Relaxed structures: amorphous Ge36Sb18Se46

A learned potential made each cell by melting and quenching, and DFT then relaxed it at 0 K.

A cell of the glass, with its volume free (Ge36Sb18Se46), relaxed in r2SCAN+rVV10:
100
Lattice="14.1332 0 0 0 14.1332 0 0 0 14.1332" pbc="T T T"
Se 5.346 9.04 0.011
Ge 12.32 2.006 0.242
Se 4.372 12.287 0.173
Ge 4.618 6.725 0.328
Se 9.294 2.779 0.359
Ge 0.776 1.464 0.624
Se 2.219 3.394 0.647
Se 6.826 5.785 0.684
Ge 6.857 3.048 1.029
Ge 13.172 11.947 1.096
Ge 4.641 0.297 1.155
Ge 12.369 7.582 1.408
Se 0.153 6.12 1.536
Se 7.046 0.317 1.645
Se 1.278 12.109 1.831
Ge 10.335 6.205 1.938
Sb 2.591 9.049 1.924
Se 12.146 14.103 1.876
Ge 12.527 9.825 2.517
Se 7.784 8.89 2.607
Sb 3.475 6.474 2.809
Se 9.119 11.932 2.833
Ge 0.871 0.215 2.889
Se 11.263 4.217 2.988
Se 3.507 0.509 3.232
Se 6.428 3.51 3.42
Ge 13.461 4.918 3.425
Ge 8.364 6.627 3.47
Sb 4.128 10.907 3.518
Ge 10.547 13.586 3.746
Ge 2.975 3.119 3.762
Se 0.382 2.872 3.995
Sb 0.528 8.965 3.952
Se 9.578 1.575 4.098
Sb 6.979 1.085 4.175
Sb 10.459 10.203 4.235
Ge 6.057 9.172 4.255
Se 5.157 6.993 4.712
Sb 12.423 12.246 5.077
Se 9.987 7.143 5.421
Ge 2.332 10.351 5.445
Sb 13.38 6.64 5.536
Se 3.814 1.936 5.932
Se 1.663 5.738 5.981
Sb 9.418 4.772 6.232
Se 7.402 9.414 6.221
Se 1.531 12.427 6.327
Se 8.686 13.252 6.488
Se 5.111 12.777 6.604
Se 11.924 4.28 6.866
Sb 3.662 9.215 7.507
Sb 13.378 9.125 7.564
Sb 11.261 12.764 7.646
Se 0.429 2.473 7.739
Sb 7.106 11.532 7.701
Ge 2.8 2.485 7.911
Se 7.012 1.945 8.203
Ge 9.306 0.936 8.326
Se 10.178 10.473 8.272
Sb 3.242 12.047 8.287
Ge 1.653 5.899 8.355
Se 8.48 5.6 8.573
Se 3.732 4.674 8.691
Ge 1.514 8.317 8.754
Se 13.643 11.564 8.968
Sb 11.453 7.82 9.242
Ge 0.123 4.236 9.34
Sb 11.694 4.892 9.469
Se 3.373 0.982 9.664
Ge 7.894 3.544 9.673
Se 8.711 13.301 10.163
Ge 0.907 0.917 10.45
Ge 9.953 11.253 10.571
Se 4.532 7.587 10.693
Se 9.759 2.556 10.766
Se 5.549 11.256 10.858
Ge 12.426 11.325 11.035
Ge 3.616 3.608 11.116
Ge 1.049 8.571 11.14
Ge 12.772 8.906 11.287
Se 0.942 3.299 11.385
Se 6.478 4.15 11.466
Ge 8.247 9.821 11.897
Ge 4.326 9.536 12.021
Se 6.356 0.739 12.147
Se 2.119 10.45 12.122
Ge 3.57 5.978 12.246
Ge 9.008 0.636 12.311
Se 12.067 0.629 12.343
Sb 7.902 6.248 12.467
Se 1.252 6.647 12.48
Se 11.875 5.308 12.595
Ge 6.175 12.599 12.769
Ge 13.398 12.845 12.818
Se 1.491 13.999 12.853
Ge 11.853 7.689 13.17
Se 9.645 8.527 13.646
Se 8.195 11.673 13.571
Sb 4.479 2.413 13.713
Ge 9.84 5.047 13.882

A cell of the glass, with its volume free (Ge36Sb18Se46), relaxed in r2SCAN+rVV10:
100
Lattice="14.032 0 0 0 14.032 0 0 0 14.032" pbc="T T T"
Se 11.272 9.257 0.094
Se 6.028 3.629 0.183
Se 6.037 13.823 0.199
Sb 3.576 2.745 0.287
Ge 11.019 13.553 0.268
Se 13.098 1.583 0.632
Se 6.912 8.883 0.75
Se 9.511 5.549 0.911
Sb 13.569 11.063 1.108
Se 2.537 4.815 1.43
Se 13.268 6.256 1.397
Ge 6.724 1.728 1.549
Sb 8.019 11.279 1.47
Ge 9.278 1.947 1.988
Ge 8.432 7.463 1.974
Ge 9.966 9.419 2.125
Se 3.937 11.13 2.194
Ge 1.71 11.932 2.421
Ge 11.312 5.423 2.522
Se 9.886 13.628 2.526
Sb 0.209 8.787 2.848
Se 2.007 0.2 2.942
Sb 13.56 0.98 3.186
Se 4.879 7.137 3.404
Se 11.39 3.343 3.548
Sb 4.885 2.127 3.581
Ge 7.125 6.397 3.831
Ge 11.721 8.895 3.805
Se 0.733 3.194 3.974
Se 6.879 12.043 4.385
Se 10.961 6.729 4.496
Se 0.898 10.914 4.507
Ge 4.585 11.171 4.497
Ge 12.634 12.089 4.519
Ge 6.826 3.828 4.591
Ge 1.693 6.361 4.695
Se 8.381 1.896 4.863
Ge 6.431 0.402 4.993
Ge 4.508 8.728 5.16
Ge 2.549 2.346 5.591
Sb 8.162 8.003 5.713
Se 3.331 4.737 5.788
Se 11.955 10.059 5.877
Ge 13.194 3.458 5.979
Sb 3.224 12.856 6.112
Se 2.431 8.259 6.198
Se 13.902 5.87 6.424
Se 13.284 13.548 6.411
Ge 11.11 0.923 6.518
Se 6.439 4.59 6.932
Se 5.964 8.481 7.008
Se 10.172 4.447 7.079
Se 9.37 13.293 7.254
Sb 5.802 13.405 7.357
Ge 8.434 6.04 7.505
Ge 9.864 10.035 7.485
Se 1.084 2.516 7.659
Ge 1.781 4.931 7.819
Ge 7.276 2.54 8.24
Se 4.853 1.656 8.285
Se 10.912 7.875 8.349
Sb 3.05 10.959 8.338
Se 0.554 10.338 8.356
Se 11.782 1.499 8.934
Ge 13.714 12.544 8.931
Se 11.296 11.253 9.263
Sb 10.482 3.696 9.547
Ge 9.931 13.615 9.621
Ge 7.502 6.803 9.709
Ge 1.19 7.016 9.732
Se 12.647 5.08 9.785
Se 7.444 9.197 9.826
Se 2.56 13.085 9.908
Se 3.391 8.147 9.981
Sb 5.14 5.543 10.134
Ge 11.286 9.041 10.384
Se 7.241 13.727 10.476
Se 6.89 3.466 10.596
Ge 5.301 1.418 10.807
Sb 0.529 1.914 10.887
Sb 3.005 3.226 11.47
Se 9.034 6.236 11.47
Sb 13.597 8.333 11.613
Ge 1.489 5.393 11.675
Sb 9.025 8.849 11.926
Se 13.04 12.579 11.947
Ge 2.564 11.807 11.957
Sb 13.182 4.14 12.165
Ge 4.129 8.664 12.229
Se 4.789 10.95 12.157
Ge 0.405 10.65 12.627
Ge 7.914 13.842 12.757
Sb 5.477 6.445 12.891
Ge 0.338 0.326 12.972
Se 9.161 11.813 13.079
Se 9.576 1.459 13.262
Ge 11.87 6.883 13.422
Ge 2.833 6.184 13.546
Se 2.476 13.506 13.635
Se 2.445 8.544 13.956

A cell of the glass, with its volume free (Ge36Sb18Se46), relaxed in r2SCAN+rVV10:
100
Lattice="14.0269 0 0 0 14.0269 0 0 0 14.0269" pbc="T T T"
Ge 10.624 7.542 0.02
Se 10.186 13.284 0.117
Se 2.187 6.291 0.195
Se 6.392 10.873 0.224
Se 1.819 2.479 0.424
Se 12.646 4.59 0.8
Sb 8.77 2.125 0.89
Ge 4.366 5.617 0.928
Ge 12.511 10.665 0.948
Sb 6.337 0.579 1.103
Se 3.312 13.407 1.061
Se 10.129 9.643 1.178
Ge 0.973 4.541 1.284
Se 13.761 8.545 1.327
Se 7.479 4.338 1.47
Se 5.41 7.577 1.798
Ge 2.931 11.224 1.792
Se 13.278 0.891 2.139
Ge 11.476 6.287 2.084
Sb 11.186 13.398 2.706
Ge 4.865 1.954 2.925
Se 0.802 11.553 2.911
Ge 4.282 4.31 3.022
Se 6.991 12.963 3.1
Ge 3.327 0.084 3.362
Se 9.598 5.484 3.379
Sb 9.988 1.933 3.459
Ge 1.914 4.547 3.549
Se 4.38 10.444 3.5
Sb 13.079 7.664 3.742
Ge 0.815 13.965 3.782
Ge 7.961 0.65 4.534
Ge 12.759 3.418 4.54
Sb 1.939 7.089 4.488
Se 9.254 10.627 4.463
Ge 4.892 12.522 4.709
Sb 12.301 10.316 4.83
Se 1.145 2.908 5.035
Sb 7.715 8.526 5.038
Se 5.993 1.924 5.116
Sb 5.949 4.979 5.085
Sb 1.23 10.189 5.404
Sb 12.722 13.622 5.486
Se 4.712 7.436 5.636
Ge 10.104 5.604 5.713
Se 12.416 5.473 6.16
Se 12.098 1.89 6.428
Se 8.744 3.85 6.519
Se 9.032 13.788 6.501
Ge 8.521 11.423 6.599
Se 9.442 7.622 6.761
Ge 6.299 10.179 6.825
Se 1.899 12.292 6.761
Se 4.412 4.101 7.01
Sb 1.35 6.488 7.27
Ge 12.282 10.053 7.5
Ge 13.683 12.407 7.712
Ge 0.488 9.016 7.939
Se 2.076 1.525 8.1
Sb 4.132 6.553 8.055
Se 5.527 13.16 8.282
Se 10.202 11.001 8.446
Sb 1.002 3.816 8.705
Se 6.863 8.856 8.881
Ge 9.27 4.155 8.972
Se 3.255 9.369 9.101
Ge 0.176 0.444 9.167
Ge 7.814 13.39 9.227
Se 7.913 1.975 9.405
Sb 12.328 2.371 9.553
Se 7.129 5.394 9.786
Se 10.78 7.558 9.953
Sb 5.15 2.955 10.062
Ge 9.087 9.387 10.208
Ge 4.768 0.129 10.307
Sb 1.065 9.678 10.477
Ge 5.263 9.833 10.555
Sb 2.759 4.688 10.816
Se 10.887 0.527 10.98
Se 3.077 12.757 11.296
Ge 1.252 0.227 11.356
Se 0.195 7.344 11.47
Se 6.788 13.478 11.689
Ge 8.824 1.843 11.808
Se 13.271 3.285 11.898
Ge 11.981 8.093 11.943
Ge 7.168 11.034 11.932
Ge 7.938 5.481 12.034
Se 5.112 7.795 11.964
Ge 1.574 2.631 12.066
Se 9.915 4.198 12.115
Se 12.154 10.498 12.281
Se 5.478 2.53 12.682
Se 13.897 13.298 12.971
Se 8.405 7.601 13.078
Ge 9.748 11.065 13.149
Ge 12.11 1.019 13.187
Ge 6.157 4.643 13.529
Ge 4.977 9.011 13.986
Se 2.717 9.79 13.953

A cell of the glass, with its volume free (Ge36Sb18Se46), relaxed in r2SCAN+rVV10:
100
Lattice="14.0472 0 0 0 14.0472 0 0 0 14.0472" pbc="T T T"
Sb 10.276 1.984 0.136
Se 7.461 6.176 0.081
Ge 6.772 8.51 0.082
Sb 13.99 5.879 0.244
Sb 12.964 10.254 0.193
Se 1.54 13.601 0.245
Ge 6.584 2.739 0.258
Ge 11.49 6.862 0.446
Ge 4.4 11.016 0.676
Se 4.508 8.595 0.935
Se 1.166 9.851 1.436
Se 8.25 1.11 1.461
Se 12.178 12.363 1.63
Se 12.41 1.941 1.651
Se 11.516 8.872 1.755
Se 2.006 2.619 1.935
Se 8.093 9.139 1.892
Sb 10.305 5.03 2.034
Sb 8.174 11.751 2.007
Ge 3.787 4.202 2.087
Ge 0.814 12.456 2.355
Sb 13.069 4.327 2.547
Se 5.879 3.293 2.603
Se 3.861 11.883 2.839
Se 3.292 6.16 3.298
Sb 5.971 13.363 3.262
Se 0.018 7.005 3.893
Ge 0.323 9.506 3.92
Se 9.955 6.717 4.014
Se 14.011 0.629 4.358
Ge 6.536 5.859 4.593
Se 8.932 10.45 4.56
Se 3.637 1.527 4.689
Ge 6.509 9.322 4.678
Se 2.669 9.464 4.892
Se 10.744 3.202 5.066
Se 10.302 13.774 5.111
Ge 12.14 7.054 5.332
Ge 8.925 4.804 5.391
Ge 2.602 5.322 5.444
Ge 11.433 9.668 5.585
Ge 6.302 12.801 5.907
Ge 12.516 13.547 5.924
Se 7.423 1.82 5.95
Ge 1.616 1.244 6.113
Ge 12.449 4.619 6.086
Ge 8.741 12.211 6.192
Ge 5.105 2.377 6.345
Se 7.057 7.502 6.269
Ge 2.265 7.645 6.313
Ge 0.792 3.725 6.361
Se 4.922 4.779 6.438
Se 13.252 11.382 6.504
Se 5.8 10.583 6.705
Sb 2.158 12.808 7.225
Se 0.176 7.899 7.478
Se 10.503 8.849 7.688
Se 12.949 0.934 7.801
Se 9.427 5.589 7.783
Ge 4.752 13.389 7.775
Se 3.971 7.753 8.095
Ge 8.334 1.763 8.256
Ge 10.867 1.975 8.416
Ge 11.487 4.357 8.357
Se 4.699 1.668 8.543
Sb 9.013 10.775 8.464
Ge 0.907 4.575 8.757
Sb 3.312 10.16 9.019
Se 11.102 12.214 8.983
Sb 7.484 4.237 9.087
Ge 2.608 6.177 9.592
Sb 0.491 9.473 9.57
Ge 5.636 11.954 9.687
Se 1.446 2.435 9.83
Ge 1.759 13.73 9.816
Se 7.645 13.94 9.789
Sb 12.949 5.804 10.097
Se 7.266 7.479 10.425
Se 4.288 4.776 10.505
Ge 9.907 13.416 10.581
Se 10.933 1.488 10.825
Se 13.942 12.527 10.889
Se 3.774 12.912 11.197
Se 8.895 4.118 11.265
Sb 1.342 7.547 11.493
Sb 4.032 9.04 11.619
Sb 6.918 9.967 11.864
Ge 8.617 6.369 12.033
Ge 5.26 6.496 11.962
Ge 0.773 2.382 12.118
Se 10.64 7.565 12.305
Sb 12.789 4.094 12.425
Se 9.974 12.216 12.638
Ge 13.85 0.081 12.656
Sb 2.502 11.222 12.852
Se 4.696 1.177 13.554
Ge 2.819 2.586 13.667
Ge 11.575 13.724 13.696
Se 3.633 4.894 13.838
Se 6.425 11.969 13.875

A cell of the glass, with its volume free (Ge36Sb18Se46), relaxed in r2SCAN+rVV10:
100
Lattice="14.085 0 0 0 14.085 0 0 0 14.085" pbc="T T T"
Se 5.163 12.557 0.132
Ge 3.888 9.358 0.236
Ge 2.932 11.681 0.219
Sb 8.702 2.613 0.376
Se 4.62 3.838 0.503
Ge 10.595 6.789 0.549
Ge 12.242 1.638 0.644
Se 12.948 7.332 0.564
Ge 8.296 8.334 0.839
Se 1.175 4.361 1.082
Se 8.424 12.788 1.059
Se 2.376 1.11 1.367
Ge 6.268 5.242 1.507
Ge 0.319 2.263 1.793
Ge 5.905 8.798 1.83
Ge 13.64 5.728 2.155
Ge 2.021 12.956 2.151
Se 0.89 9.942 2.302
Se 7.835 3.787 2.549
Se 11.542 4.634 2.487
Se 10.909 1.146 2.685
Ge 10.372 12.678 2.675
Se 5.585 0.423 3.147
Se 5.322 6.763 3.087
Sb 13.708 12.229 3.084
Ge 7.204 12.732 3.077
Se 11.64 8.89 3.712
Ge 6.199 10.496 3.678
Ge 3.758 13.148 3.849
Se 0.845 6.538 3.956
Ge 13.974 8.703 4.032
Se 0.068 2.606 4.129
Ge 12.742 0.647 4.397
Se 9.03 6.375 4.545
Sb 3.689 2.53 4.646
Se 8.876 13.144 4.668
Ge 10.702 4.669 4.815
Se 4.225 11.072 4.909
Se 7.624 9.407 5.318
Se 2.741 0.298 5.585
Ge 9.588 2.451 5.643
Ge 13.815 11.713 5.751
Se 3.991 7.803 5.915
Sb 10.597 7.921 5.962
Se 5.871 2.456 6.116
Se 0.586 9.523 6.149
Se 11.419 11.555 6.117
Se 12.216 5.897 6.274
Sb 6.147 6.434 6.419
Se 2.588 4.093 6.458
Ge 11.791 1.449 6.644
Sb 6.572 12.966 7.065
Ge 4.815 4.238 7.334
Ge 6.823 10.325 7.424
Sb 0.272 1.322 7.62
Ge 11.042 13.389 7.605
Se 0.668 12.783 7.695
Se 8.891 3.481 7.792
Ge 4.732 9.015 7.811
Ge 11.277 3.656 8.237
Se 1.493 6.885 8.233
Se 8.798 13.216 8.538
Se 12.101 9.171 8.872
Se 2.806 9.999 8.948
Se 5.463 7.071 9.102
Sb 3.389 0.908 9.197
Sb 0.464 4.831 9.26
Se 9.562 6.435 9.3
Ge 5.168 13.019 9.42
Se 8.087 10.074 9.451
Ge 7.84 1.395 9.701
Ge 4.41 3.382 9.729
Sb 12.277 12.709 9.898
Ge 1.561 8.184 10.329
Sb 13.616 1.042 10.411
Ge 11.327 7.604 10.407
Ge 13.712 10.309 10.362
Sb 7.643 7.79 10.598
Ge 11.434 2.625 10.657
Ge 3.921 11.244 10.753
Se 2.509 4.408 11.033
Se 6.401 3.63 11.133
Se 13.211 6.084 11.17
Se 6.731 13.53 11.208
Se 9.627 1.246 11.555
Sb 3.689 6.974 11.681
Sb 2.526 0.862 11.935
Sb 1.728 12.198 11.977
Se 5.061 9.508 12.145
Sb 10.772 12.675 12.383
Ge 10.822 8.517 12.693
Se 12.463 10.306 12.654
Ge 5.069 0.378 12.768
Se 8.686 9.659 12.803
Sb 12.381 3.766 12.901
Sb 9.705 4.836 12.89
Ge 6.197 2.549 13.352
Se 7.099 6.496 13.741
Se 12.826 13.555 13.806
Se 2.307 7.644 13.872

A cell of the glass, with its volume free (Ge36Sb18Se46), relaxed in r2SCAN+rVV10:
100
Lattice="14.1041 0 0 0 14.1041 0 0 0 14.1041" pbc="T T T"
Sb 5.862 5.276 0.031
Ge 3.953 13.12 0.015
Ge 10.467 9.583 0.114
Ge 2.005 11.524 0.068
Se 3.188 6.292 0.271
Se 10.689 13.384 0.393
Ge 10.464 1.625 0.525
Ge 8.112 2.417 0.627
Se 0.068 8.127 0.829
Se 5.841 11.859 0.781
Ge 4.503 1.255 1.005
Ge 12.444 9.607 1.621
Se 8.755 10.219 1.644
Sb 12.297 5.165 1.657
Ge 2.507 2.591 1.784
Se 2.857 10.102 1.986
Sb 0.392 0.972 2.28
Se 13.307 11.654 2.313
Sb 11.907 2.461 2.619
Ge 5.839 4.432 2.662
Se 8.78 6.461 2.749
Ge 3.245 6.617 2.735
Se 5.984 0.587 2.799
Ge 7.355 2.569 2.943
Sb 1.143 8.273 3.186
Se 0.206 5.285 3.322
Ge 9.423 8.665 3.311
Se 2.793 13.313 3.408
Se 5.129 7.982 3.489
Se 11.756 8.559 3.654
Sb 3.455 4.127 3.77
Sb 4.361 11.319 3.853
Ge 6.76 6.247 4.013
Ge 9.547 2.857 4.139
Se 9.901 0.403 4.438
Ge 0.831 0.957 4.977
Ge 3.378 1.144 4.961
Se 8.326 9.606 5.185
Ge 13.467 4.67 5.518
Se 11.416 5.772 5.792
Se 2.855 10.191 5.827
Se 13.992 13.024 6.013
Se 13.322 2.414 6.184
Se 6.727 12.436 6.301
Ge 8.504 14.065 6.269
Se 1.13 6.092 6.542
Se 7.285 2.032 6.603
Sb 7.176 5.831 6.641
Sb 9.475 3.894 6.693
Ge 1.86 12.125 7.026
Sb 9.12 7.974 7.061
Ge 3.522 13.928 7.069
Se 4.284 3.63 7.194
Ge 5.025 9.368 7.285
Se 13.628 9.027 7.394
Ge 2.761 5.154 8.08
Se 9.788 13.298 8.134
Ge 5.587 13.343 8.243
Sb 11.565 10.234 8.39
Sb 13.177 6.729 8.634
Se 3.759 7.341 8.571
Ge 6.49 1.462 8.815
Sb 10.794 1.498 8.752
Se 7.732 9.528 8.75
Se 2.487 1.103 8.865
Ge 13.75 1.173 9.316
Se 4.269 10.313 9.452
Sb 1.472 11.002 9.483
Ge 4.807 3.118 9.612
Se 13.51 3.6 9.851
Se 6.659 4.872 9.924
Se 12.935 11.969 9.982
Ge 8.527 1.565 10.224
Ge 1.469 4.669 10.193
Se 10.339 5.19 10.321
Se 11.633 8.395 10.271
Ge 5.992 11.962 10.324
Ge 2.167 13.461 10.522
Se 0.747 6.884 10.669
Ge 7.349 8.256 10.766
Sb 5.147 6.676 10.851
Ge 9.654 7.283 11.231
Se 4.358 13.598 11.648
Se 0.515 0.566 11.714
Ge 9.291 3.495 11.705
Se 8.179 13.935 11.805
Se 2.863 3.743 11.916
Ge 10.649 13.661 11.98
Ge 13.022 10.569 12.137
Se 10.488 10.865 12.232
Se 7.158 9.964 12.372
Se 11.305 2.322 12.485
Se 3.023 9.991 12.592
Sb 5.93 2.457 13.18
Se 10.433 7.314 13.51
Se 13.703 4.533 13.644
Se 8.751 4.612 13.825
Sb 5.154 9.45 14.048
Sb 13.566 12.738 13.999
Ge 1.887 4.215 14.088
